Relaxed surfaces of CaMnSi2O6 (C2/c)

Miller indices refer to the conventional cell with roughly a = 10.0 Å, b = 9.2 Å, c = 5.3 Å, beta = 105.5°. A slab's termination, or an adsorbate's site, needn't be the most stable one. Unless it was free, the lattice is the bulk crystal's, which may come from another functional.

A (010) slab (6 Ca, 6 Mn, 36 O and 12 Si atoms), relaxed in r2SCAN:
60
Lattice="5.2708 0 0 -2.7143 9.6141 0 0 0 28.5597" pbc="T T F"
O 4.862 1.365 7.557
O 0.33 8.249 7.557
Ca 1.318 0 7.96
Si 4.36 2.062 8.868
Si 0.832 7.552 8.868
O 4.214 3.665 8.964
O 0.978 5.949 8.964
Mn 2.596 4.807 9.069
O 2.85 1.456 9.423
O 2.342 8.158 9.423
O 0.221 1.508 10.039
O -0.3 8.106 10.039
Mn -0.039 4.807 10.549
Si 1.72 2.014 10.565
O 1.754 3.626 10.592
O 3.438 5.988 10.592
Si -1.799 7.6 10.565
Ca 3.953 0 11.512
O 2.098 1.291 11.927
O -2.177 8.323 11.927
O -0.815 3.525 12.073
O 0.736 6.089 12.073
Ca 2.596 4.807 12.513
Mn 1.318 0 13.429
O 4.772 1.165 13.425
Si -0.508 2.77 13.434
Si 0.429 6.845 13.434
O 0.42 8.449 13.425
O 0.927 3.345 14.081
O -1.005 6.269 14.081
O 3.562 3.345 14.478
O 1.63 6.269 14.478
Mn 3.953 0 15.13
O 2.136 1.165 15.135
Si 2.128 2.77 15.125
Si 3.064 6.845 15.125
O -2.215 8.449 15.135
Ca -0.039 4.807 16.047
O 1.821 3.525 16.486
O 3.371 6.089 16.486
O 4.733 1.291 16.633
O 0.459 8.323 16.633
Ca 1.318 0 17.048
Si 4.356 2.014 17.994
O -0.882 3.626 17.968
Mn 2.596 4.807 18.011
O 0.803 5.988 17.968
Si 0.836 7.6 17.994
O 2.857 1.508 18.521
O 2.335 8.106 18.521
O 0.215 1.456 19.137
O -0.294 8.158 19.137
Mn -0.039 4.807 19.491
O 1.578 3.665 19.595
O -1.657 5.949 19.595
Si 1.725 2.062 19.691
Si -1.804 7.552 19.691
Ca 3.953 0 20.6
O 2.227 1.365 21.003
O -2.306 8.249 21.003

A (11-1) slab (6 Ca, 6 Mn, 36 O and 12 Si atoms), relaxed in r2SCAN:
60
Lattice="6.739 0 0 -0.3959 7.7178 0 0 0 27.8498" pbc="T T F"
O 3.305 2.591 7.57
Ca 5.353 1.474 7.79
O 5.402 7.098 8.006
O 5.783 3.685 8.421
Mn 3.805 4.409 8.359
O 2.868 0.22 8.639
Si 2.555 1.761 8.726
O 1.67 4.589 8.879
O 0.947 2.068 8.986
Si 0.418 3.661 9.242
Si 5.323 6.801 9.557
O 4.171 5.695 9.924
Mn 1.972 6.366 9.884
O 3.303 2.359 10.166
O 5.243 0.591 10.301
O -0.045 6.572 10.363
O 0.038 3.658 10.874
Si 3.948 1.18 11.118
O 2.834 0.112 11.497
Ca 0.583 0.849 11.484
Ca 4.393 4.401 11.796
O 2.159 4.952 11.963
Si 0.939 3.96 12.262
O 4.586 1.989 12.419
O 1.349 2.522 12.817
O 4.625 6.321 13.058
O -0.189 4.64 13.288
Mn 2.526 6.626 13.268
O 0.396 7.288 13.409
Si 6.048 6.164 13.753
Si 4.426 1.857 14.094
O 3.339 0.734 14.437
Mn 1.209 1.396 14.578
O 3.925 3.381 14.559
O 5.849 1.7 14.789
O 2.386 5.5 15.031
O 5.888 6.033 15.428
Si 2.797 4.062 15.586
O 1.577 3.07 15.885
Ca 6.082 3.621 16.049
O 1.297 0.192 16.35
Ca 3.153 7.173 16.362
Si -0.212 6.842 16.729
O 3.697 4.363 16.973
O 3.779 1.45 17.485
O 5.232 7.431 17.546
O 0.432 5.663 17.681
O 6.303 2.327 17.922
Mn 1.763 1.656 17.962
Si 5.152 1.221 18.29
Si 3.318 4.361 18.606
O 2.788 5.954 18.861
O 2.066 3.433 18.968
Si 1.181 6.261 19.12
O 1.264 0.085 19.208
O 4.691 4.337 19.427
Mn -0.07 3.613 19.486
O 5.074 0.925 19.841
Ca 5.122 6.548 20.056
O 0.43 5.431 20.276

A (22-1) slab (8 Ca, 8 Mn, 48 O and 16 Si atoms), relaxed in r2SCAN with the first 36 atoms held:
80
Lattice="6.739 0 0 -1.3956 11.2979 0 0 0 26.4409" pbc="T T F"
O 3.014 2.279 11.025
O 4.613 8.804 10.984
Si 5.115 7.211 11.245
Ca 5.274 1.624 11.265
O 5.57 3.921 11.432
O 1.364 4.922 11.404
Mn 3.494 4.328 11.516
Si 3.479 9.847 11.637
Si 1.865 1.45 11.778
Mn 1.849 6.969 11.899
O 3.979 6.376 12.011
O -0.226 7.377 11.982
Ca 0.07 9.674 12.15
Si 0.229 4.087 12.17
O 0.73 2.494 12.43
O 2.33 9.019 12.389
O 4.354 10.789 12.735
O 2.331 0.403 12.879
O 3.409 3.795 13.562
O -0.01 4.707 13.706
O 5.009 1.704 14.01
O 2.014 6.477 14.052
Si 5.511 0.111 14.271
Ca 4.274 5.822 14.291
O 0.364 9.12 14.43
O 4.57 8.119 14.458
Mn 2.495 8.527 14.542
Si 3.874 2.748 14.663
Si 0.865 5.649 14.804
Mn 0.849 11.168 14.925
O 0.169 0.277 15.009
O 2.98 10.574 15.037
Ca 0.465 2.574 15.176
Si -0.771 8.285 15.196
O 2.725 1.919 15.416
O -0.269 6.692 15.457
O 3.716 6.569 7.568
O 0.411 7.838 7.852
O 5.672 4.728 8.041
Ca 4.898 8.546 8.124
O 2.695 9.383 8.081
O 2.518 0.718 8.445
O 5.285 10.916 8.36
Mn 3.176 11.248 8.54
O 0.957 3.301 8.639
Si 6.15 3.319 8.617
Si 4.404 5.661 8.641
Ca 1.362 5.828 8.613
Si 1.456 8.624 8.803
O 5.123 2.172 8.899
Mn 2.872 2.622 8.962
Si -0.087 11.195 9.151
O 3.39 4.607 9.327
O 5.242 6.607 9.711
O 0.516 9.744 9.668
O 2.005 7.533 9.877
O 0.937 0.66 10.622
O 3.066 10.951 10.564
O 4.803 3.538 15.819
O 1.277 4.545 15.877
O 2.338 7.961 16.563
O -0.899 8.891 16.729
O 3.828 5.752 16.773
O 0.955 10.888 17.113
Si 4.43 4.3 17.29
Mn 2.869 1.575 17.479
O 0.619 2.027 17.543
Si 2.888 6.872 17.638
O 4.784 0.897 17.799
Si 6.331 0.88 17.825
Ca 2.987 9.669 17.82
Si -0.059 9.835 17.799
Mn 1.169 4.247 17.901
O 3.221 3.479 17.997
O 5.797 4.579 18.08
Ca -0.553 6.95 18.317
O 1.65 6.113 18.361
O -1.327 10.768 18.4
O 3.934 7.659 18.587
O 0.627 8.925 18.871
